Relaxed structures from a DFT study of interstitial H at the Σ7 (321)[-111] symmetric tilt grain boundary in CsCl-type NiAl

They can include metastable forms and reference structures, such as a clean host or a free molecule. Learned potentials proposed many of the starting structures, and made any amorphous part.

A bicrystal and its third vector (Al102HNi102), relaxed in r2SCAN:
205
Lattice="8.267 -6.1864 -0.0037 6.6136 6.1864 0.0011 -0.0046 0.0098 26.5257" pbc="T T T"
Ni 4.891 -1.065 0.619
Ni 9.853 -1.066 0.616
Al 2.417 -1.019 0.622
Al 7.377 -1.023 0.621
Al 12.339 -1.021 0.621
Ni 6.545 5.125 0.62
Al 7.399 -4.944 1.089
Al 4.093 1.244 1.093
Al 9.054 1.239 1.077
Ni 1.61 1.287 1.196
Ni 6.571 1.287 1.185
Ni 11.529 1.285 1.197
Ni 6.434 -2.778 2.073
Ni 11.396 -2.779 2.075
Al 3.998 -2.745 2.133
Al 8.961 -2.744 2.141
Al 5.653 3.442 2.14
Ni 8.087 3.405 2.066
Al 0.769 -0.503 2.798
Ni 3.263 -0.471 2.778
Al 5.729 -0.499 2.796
Ni 8.225 -0.47 2.77
Al 10.69 -0.504 2.796
Ni 13.186 -0.475 2.778
Ni 8.144 -4.513 3.529
Ni 4.841 1.676 3.533
Ni 9.801 1.672 3.523
Al 2.373 1.67 3.56
Al 7.333 1.671 3.552
Al 12.293 1.67 3.557
Al 7.344 -2.288 4.318
Al 12.307 -2.289 4.323
Al 8.998 3.895 4.316
Ni 4.877 -2.293 4.357
Ni 9.841 -2.299 4.367
Ni 6.539 3.886 4.36
Ni 1.582 -0.091 5.073
Al 4.057 -0.079 5.094
Ni 6.538 -0.079 5.071
Al 9.013 -0.083 5.081
Ni 11.5 -0.085 5.075
Al 13.977 -0.085 5.094
Ni 6.532 -4.063 5.86
Al 9.005 -4.081 5.853
Ni 3.224 2.126 5.867
Al 5.7 2.118 5.87
Ni 8.182 2.126 5.855
Al 10.661 2.115 5.855
Ni 3.247 -1.872 6.604
Ni 8.212 -1.872 6.605
Al 5.721 -1.846 6.623
Al 10.684 -1.847 6.645
Ni 4.893 4.327 6.619
Al 7.369 4.331 6.641
Ni 8.151 -5.846 7.408
Al 2.375 0.347 7.352
Ni 4.843 0.348 7.407
Al 7.333 0.359 7.353
Ni 9.791 0.357 7.367
Al 12.292 0.355 7.359
Ni 4.885 -3.571 8.179
Al 7.36 -3.63 8.156
Ni 9.831 -3.611 8.165
Al 4.052 2.564 8.152
Ni 6.532 2.599 8.212
Al 9.005 2.564 8.154
Ni 6.604 -1.432 8.885
Al 9.057 -1.401 8.935
Ni 8.263 4.762 8.917
Al 4.088 -1.397 8.963
Ni 11.565 -1.414 8.966
Al 5.741 4.794 8.97
Ni 3.127 0.767 9.611
Ni 8.094 0.75 9.623
Al 10.614 0.787 9.58
Ni 13.038 0.791 9.619
Al 8.967 -5.455 9.653
Al 5.664 0.718 9.651
Ni 8.239 -3.129 10.433
Al 10.724 -3.14 10.436
Ni 4.932 3.007 10.415
Ni 9.879 3.044 10.437
Al 5.737 -3.05 10.499
Al 7.39 3.151 10.51
Ni 9.987 -0.98 11.3
Al 2.509 -1.002 11.434
Al 7.414 -1.006 11.369
Al 12.478 -1.037 11.404
Al 7.379 -4.959 11.743
Al 8.992 1.233 11.733
Ni 11.491 1.218 11.733
Al 4.071 1.217 11.753
Ni 1.594 1.277 11.763
Ni 6.557 1.26 11.754
Ni 5.062 -0.933 11.948
Ni 6.742 5.266 11.956
H 10.472 0.17 12.557
Al 4.104 -2.933 12.78
Ni 6.657 -2.934 12.817
Ni 11.554 -2.925 12.789
Al 9.083 -2.831 12.76
Ni 8.28 3.23 12.828
Al 5.738 3.254 12.783
Ni 8.332 -5.074 13.886
Al 2.537 1.045 13.891
Al 7.487 1.037 13.908
Ni 5.023 1.071 13.897
Ni 9.973 1.079 13.902
Al 12.479 1.078 13.904
Al 10.771 -1.255 14.437
Ni 13.238 -1.257 14.423
Al 5.824 -1.228 14.374
Al 7.465 4.971 14.371
Ni 3.343 -1.269 14.454
Ni 8.301 -1.258 14.555
Ni 3.484 2.787 15.338
Ni 6.781 -3.374 15.362
Al 9.217 -3.415 15.401
Al 5.914 2.769 15.407
Ni 8.435 2.809 15.356
Al 10.871 2.777 15.42
Ni 1.686 0.501 16.045
Ni 11.604 0.502 16.037
Al 4.181 0.52 16.074
Ni 6.643 0.496 16.069
Al 9.14 0.53 16.091
Al 14.102 0.526 16.064
Ni 10.02 -1.661 16.835
Al 2.573 -1.643 16.831
Ni 5.067 -1.649 16.816
Al 12.493 -1.648 16.82
Ni 6.714 4.541 16.803
Al 7.529 -1.649 16.866
Al 5.871 -3.875 17.602
Ni 8.34 -3.868 17.641
Al 2.568 2.31 17.594
Ni 5.035 2.32 17.634
Al 7.524 2.318 17.6
Ni 9.988 2.325 17.643
Ni 13.3 0.104 18.344
Al 0.896 0.104 18.367
Ni 3.371 0.107 18.351
Al 5.852 0.107 18.38
Ni 8.33 0.113 18.365
Al 10.82 0.108 18.369
Al 4.211 -2.088 19.144
Ni 11.648 -2.103 19.13
Al 5.865 4.098 19.139
Ni 8.345 4.084 19.143
Ni 6.684 -2.103 19.154
Al 9.169 -2.089 19.152
Al 7.496 -4.316 19.915
Ni 9.967 -4.296 19.883
Al 4.191 1.874 19.912
Ni 6.664 1.893 19.89
Al 9.151 1.876 19.921
Ni 11.621 1.892 19.889
Al 2.581 -0.33 20.628
Al 7.54 -0.329 20.635
Al 12.502 -0.332 20.621
Ni 5.074 -0.319 20.685
Ni 10.036 -0.316 20.677
Ni 6.731 5.864 20.681
Al 5.858 -2.539 21.434
Al 10.821 -2.537 21.423
Al 7.513 3.648 21.43
Ni 8.34 -2.579 21.472
Ni 5.034 3.608 21.468
Ni 9.993 3.612 21.475
Al 9.125 -4.769 22.246
Ni 6.604 -4.739 22.192
Ni 3.299 1.45 22.191
Ni 8.26 1.448 22.202
Al 5.82 1.417 22.251
Al 10.779 1.417 22.253
Ni 1.827 -0.755 22.879
Ni 6.789 -0.759 22.883
Ni 11.749 -0.759 22.876
Al 4.249 -0.705 22.916
Al 9.211 -0.71 22.912
Al 5.902 5.479 22.912
Ni 4.986 -3.007 23.696
Ni 9.949 -3.005 23.689
Ni 6.641 3.182 23.694
Al 7.473 -3.107 23.766
Al 4.166 3.08 23.767
Al 9.124 3.087 23.765
Al 2.437 1.042 24.699
Al 7.391 1.043 24.705
Al 12.361 1.041 24.695
Ni 3.342 -1.227 25.007
Al 5.83 -1.18 25.005
Ni 8.304 -1.226 25.006
Al 10.792 -1.179 25.002
Ni 13.263 -1.227 25.003
Al 7.483 5.008 25.005
Ni 9.793 0.98 25.123
Ni 8.139 -5.211 25.161
Ni 4.83 0.973 25.171
Al 9.117 -3.22 26.04
Al 5.811 2.969 26.043
Al 10.77 2.962 26.042
Ni 6.587 -3.191 26.076
Ni 3.281 2.997 26.077
Ni 8.244 2.997 26.072

A bicrystal and its third vector (Al34HNi34), relaxed in r2SCAN:
69
Lattice="4.9602 0 -0.0048 1.6534 6.1864 0.0057 -0.0258 0.0315 26.6098" pbc="T T T"
Ni 1.588 5.124 0.616
Al 4.075 5.169 0.618
Al 4.1 1.245 1.096
Ni 1.619 1.291 1.192
Ni 3.134 3.413 2.072
Al 5.659 3.445 2.138
Al 2.428 5.69 2.797
Ni 4.92 5.716 2.777
Ni 4.846 1.678 3.532
Al 2.379 1.674 3.558
Al 4.045 3.9 4.322
Ni 1.584 3.893 4.359
Ni 3.239 6.102 5.082
Al 5.713 6.106 5.09
Al 0.746 2.121 5.856
Ni 3.233 2.128 5.866
Al 2.417 4.342 6.642
Ni 4.897 4.328 6.615
Al 2.384 0.355 7.372
Ni 4.85 0.362 7.377
Ni 1.577 2.593 8.167
Al 4.053 2.567 8.172
Al 5.741 4.784 8.943
Ni 3.273 4.768 8.953
Al 0.703 0.79 9.612
Ni 3.141 0.737 9.664
Al 2.452 3.048 10.467
Ni 4.949 3.055 10.477
Ni 1.681 5.222 11.293
Al 4.124 5.169 11.39
Ni 1.54 1.242 11.805
Al 4.016 1.26 11.789
H 0.503 0.198 12.609
Al 5.769 3.381 12.802
Ni 3.312 3.307 12.854
Al 2.526 1.104 13.973
Ni 4.995 1.11 13.96
Al 2.468 4.962 14.508
Ni 4.94 4.958 14.581
Ni 3.445 2.837 15.426
Al 0.917 2.813 15.465
Ni 1.641 0.537 16.109
Al 4.14 0.557 16.146
Ni 1.702 4.564 16.912
Al 4.177 4.574 16.926
Al 2.528 2.344 17.67
Ni 4.999 2.353 17.705
Al 0.863 0.141 18.445
Ni 3.344 0.139 18.429
Ni 3.344 4.114 19.226
Al 5.826 4.127 19.227
Ni 1.668 1.922 19.964
Al 4.156 1.905 19.99
Al 4.198 5.89 20.706
Ni 1.734 5.902 20.762
Al 2.512 3.681 21.509
Ni 4.991 3.644 21.551
Al 0.819 1.452 22.329
Ni 3.257 1.483 22.269
Ni 3.439 5.461 22.957
Al 5.862 5.516 22.993
Al 4.125 3.111 23.849
Ni 1.64 3.219 23.771
Al 2.395 1.078 24.779
Al 2.484 5.044 25.084
Ni 4.954 4.994 25.084
Ni 4.789 1.01 25.262
Al 0.813 3.007 26.125
Ni 3.243 3.035 26.159
